Relaxed crystal structures

Dy2B4O9 (P-1), relaxed in HSE06:
{"group": "P-1", "cell": {"a": 6.138, "b": 6.405, "c": 7.439, "alpha": 102.35, "beta": 97.16, "gamma": 102.43}, "sites": [["Dy", "2i", 0.0491, 0.0907, 0.2863], ["Dy", "2i", 0.3859, 0.6758, 0.3584], ["B", "2i", 0.1264, 0.3558, 0.6514], ["B", "2i", 0.1613, 0.6807, 0.9254], ["B", "2i", 0.2299, 0.3338, 0.9814], ["B", "2i", 0.4945, 0.1464, 0.19], ["O", "2i", 0.0048, 0.7891, 0.0186], ["O", "2i", 0.0396, 0.5366, 0.7474], ["O", "2i", 0.0785, 0.8173, 0.4445], ["O", "2i", 0.2624, 0.2632, 0.7897], ["O", "2i", 0.2731, 0.5707, 0.0405], ["O", "2i", 0.2804, 0.4046, 0.5233], ["O", "2i", 0.312, 0.8665, 0.8779], ["O", "2i", 0.3605, 0.2825, 0.1432], ["O", "2i", 0.4304, 0.044, 0.324]]}

Lu2B4O9 (P-1), relaxed in HSE06:
{"group": "P-1", "cell": {"a": 6.097, "b": 6.347, "c": 7.384, "alpha": 102.55, "beta": 97.27, "gamma": 102.24}, "sites": [["Lu", "2i", 0.0507, 0.0888, 0.2882], ["Lu", "2i", 0.3866, 0.6755, 0.3593], ["B", "2i", 0.127, 0.3571, 0.6504], ["B", "2i", 0.161, 0.684, 0.927], ["B", "2i", 0.2323, 0.3339, 0.9814], ["B", "2i", 0.4951, 0.143, 0.1901], ["O", "2i", 0.0035, 0.792, 0.0216], ["O", "2i", 0.0392, 0.5387, 0.7473], ["O", "2i", 0.08, 0.8176, 0.4467], ["O", "2i", 0.265, 0.264, 0.7879], ["O", "2i", 0.2743, 0.5732, 0.043], ["O", "2i", 0.2817, 0.4046, 0.5208], ["O", "2i", 0.3103, 0.8712, 0.8782], ["O", "2i", 0.3628, 0.2829, 0.1445], ["O", "2i", 0.4289, 0.0402, 0.3246]]}

Lu4B2O9 (P21/m), relaxed in HSE06:
{"group": "P2_1/m", "cell": {"a": 3.617, "b": 15.717, "c": 6.363, "beta": 90}, "sites": [["Lu", "4f", -0.0009, 0.0906, 0.3372], ["Lu", "4f", 0.5017, 0.0898, 0.8307], ["B", "2e", 0.042, 0.25, 0.0638], ["B", "2e", 0.3983, 0.25, 0.4489], ["O", "4f", 0.0001, 0.051, 0.6649], ["O", "4f", 0.499, 0.0557, 0.1655], ["O", "4f", 0.9969, 0.1729, 0.9759], ["O", "4f", 0.5001, 0.1724, 0.5166], ["O", "2e", 0.1255, 0.25, 0.2839]]}

Lu4B2O9 (P1), relaxed in HSE06:
{"group": "P1", "cell": {"a": 3.585, "b": 6.4, "c": 7.914, "alpha": 90.01, "beta": 90.98, "gamma": 89.49}, "sites": [["Lu", "1a", 0.028, 0.324, 0.1854], ["Lu", "1a", 0.5307, 0.8083, 0.1912], ["Lu", "1a", 1.0155, 0.6479, 0.8223], ["Lu", "1a", 0.5177, 0.1446, 0.8364], ["B", "1a", 0.0763, 0.0379, 0.503], ["B", "1a", 0.4387, 0.4187, 0.4984], ["O", "1a", 0.0288, 0.6429, 0.1037], ["O", "1a", 0.5292, 0.1444, 0.1208], ["O", "1a", 1.0182, 0.3159, 0.9008], ["O", "1a", 0.5183, 0.8162, 0.8993], ["O", "1a", 0.0218, 0.9226, 0.3629], ["O", "1a", 0.5517, 0.5025, 0.351], ["O", "1a", 1.0155, 0.9827, 0.6649], ["O", "1a", 0.5136, 0.4808, 0.658], ["O", "1a", 0.2056, 0.2427, 0.4688]]}

Lu4B2O9 (P21/c), relaxed in HSE06:
{"group": "P2_1/c", "cell": {"a": 3.587, "b": 15.849, "c": 12.76, "beta": 89.95}, "sites": [["Lu", "4e", 0.0005, 0.0858, 0.0851], ["Lu", "4e", 0.004, 0.5918, 0.923], ["Lu", "4e", 0.4969, 0.5865, 0.1683], ["Lu", "4e", 0.4986, 0.0958, 0.8368], ["B", "4e", 0.0461, 0.249, 0.2208], ["B", "4e", 0.4, 0.2476, 0.5296], ["O", "4e", 0.0015, 0.0494, 0.4155], ["O", "4e", 0.0027, 0.5539, 0.5799], ["O", "4e", 0.0044, 0.1672, 0.2486], ["O", "4e", 0.0092, 0.6826, 0.7192], ["O", "4e", 0.1441, 0.2329, 0.6148], ["O", "4e", 0.495, 0.6746, 0.017], ["O", "4e", 0.4911, 0.1721, 0.007], ["O", "4e", 0.4978, 0.0622, 0.6671], ["O", "4e", 0.499, 0.5475, 0.3305]]}

Lu4B2O9 (P21/c), relaxed in HSE06:
{"group": "P2_1/c", "cell": {"a": 7.135, "b": 9.892, "c": 10.293, "beta": 110.16}, "sites": [["Lu", "4e", 0.527, 0.0978, 0.7975], ["Lu", "4e", 0.0302, 0.0794, 0.817], ["Lu", "4e", 0.3401, 0.1337, 0.4383], ["Lu", "4e", 0.8384, 0.1268, 0.4214], ["B", "4e", 0.2346, 0.1888, 0.1317], ["B", "4e", 0.6466, 0.1891, 0.1294], ["O", "4e", 0.7753, 0.224, 0.7443], ["O", "4e", 0.2258, 0.2294, 0.7524], ["O", "4e", 0.2122, 0.0447, 0.149], ["O", "4e", 0.1003, 0.2334, 0.9966], ["O", "4e", 0.4409, 0.2283, 0.1312], ["O", "4e", 0.6415, 0.226, 0.9907], ["O", "4e", 0.6953, 0.0472, 0.1638], ["O", "4e", 0.0738, 1.001, 0.3893], ["O", "4e", 0.565, 0.0115, 0.3915]]}

Lu4B2O9 (P21/c), relaxed in HSE06:
{"group": "P2_1/a", "cell": {"a": 9.878, "b": 9.694, "c": 7.137, "beta": 89.95}, "sites": [["Lu", "4e", 0.0976, 0.7979, 0.1245], ["Lu", "4e", 0.0795, 0.813, 0.6268], ["Lu", "4e", 0.134, 0.4379, 0.127], ["Lu", "4e", 0.1282, 0.4225, 0.6222], ["B", "4e", 0.3137, 0.6293, 0.9188], ["B", "4e", 0.31, 0.6318, 0.3311], ["O", "4e", 0.2227, 0.7457, 0.4009], ["O", "4e", 0.2304, 0.7492, 0.8475], ["O", "4e", 0.4569, 0.6523, 0.8875], ["O", "4e", 0.2711, 0.4918, 0.8542], ["O", "4e", 0.2723, 0.6313, 0.1243], ["O", "4e", 0.2733, 0.4948, 0.397], ["O", "4e", 0.452, 0.6647, 0.3643], ["O", "4e", 0.0107, 0.3915, 0.8798], ["O", "4e", 0.0024, 0.3915, 0.3704]]}

La2Lu4O9 (C2/m), relaxed in HSE06:
{"group": "C2/m", "cell": {"a": 14.289, "b": 3.491, "c": 8.768, "beta": 101.49}, "sites": [["Lu", "4i", 0.6317, 0, 0.4919], ["La", "4i", 0.6893, 0, 0.1432], ["Lu", "4i", 0.9688, 0, 0.1895], ["O", "4i", 0.1209, 0, 0.2928], ["O", "4i", 0.8303, 0, 0.0415], ["O", "4i", 0.7967, 0, 0.3895], ["O", "4i", 0.4671, 0, 0.3407], ["O", "2b", 0, 0.5, 0]]}
